Relaxed structures from a DFT study of Pt3I8 (P41212)

They can include metastable forms and reference structures, such as a clean host or a free molecule. Learned potentials proposed many of the starting structures, and made any amorphous part.

A crystal (Pt3I8), relaxed in rev-vdW-DF2:
{"group": "P4_12_12", "cell": {"a": 11.866, "c": 10.714}, "sites": [["I", "8b", 0.0936, 0.3753, 0.0137], ["I", "8b", 0.1053, 0.8755, 0.0293], ["I", "8b", 0.1127, 0.1467, 0.2523], ["I", "8b", 0.1276, 0.3528, 0.5024], ["Pt", "4a", 0.123, 0.123, 0.5], ["Pt", "8b", 0.1225, 0.3693, 0.2581]]}

A crystal (Pt3I8), relaxed in rev-vdW-DF2:
{"group": "P4_32_12", "cell": {"a": 11.866, "c": 10.715}, "sites": [["I", "8b", 0.0936, 0.3753, 0.9862], ["I", "8b", 0.1054, 0.8755, 0.9707], ["I", "8b", 0.1126, 0.1467, 0.7477], ["I", "8b", 0.1276, 0.3528, 0.4976], ["Pt", "4a", 0.1229, 0.1229, 0.5], ["Pt", "8b", 0.1226, 0.3694, 0.7418]]}
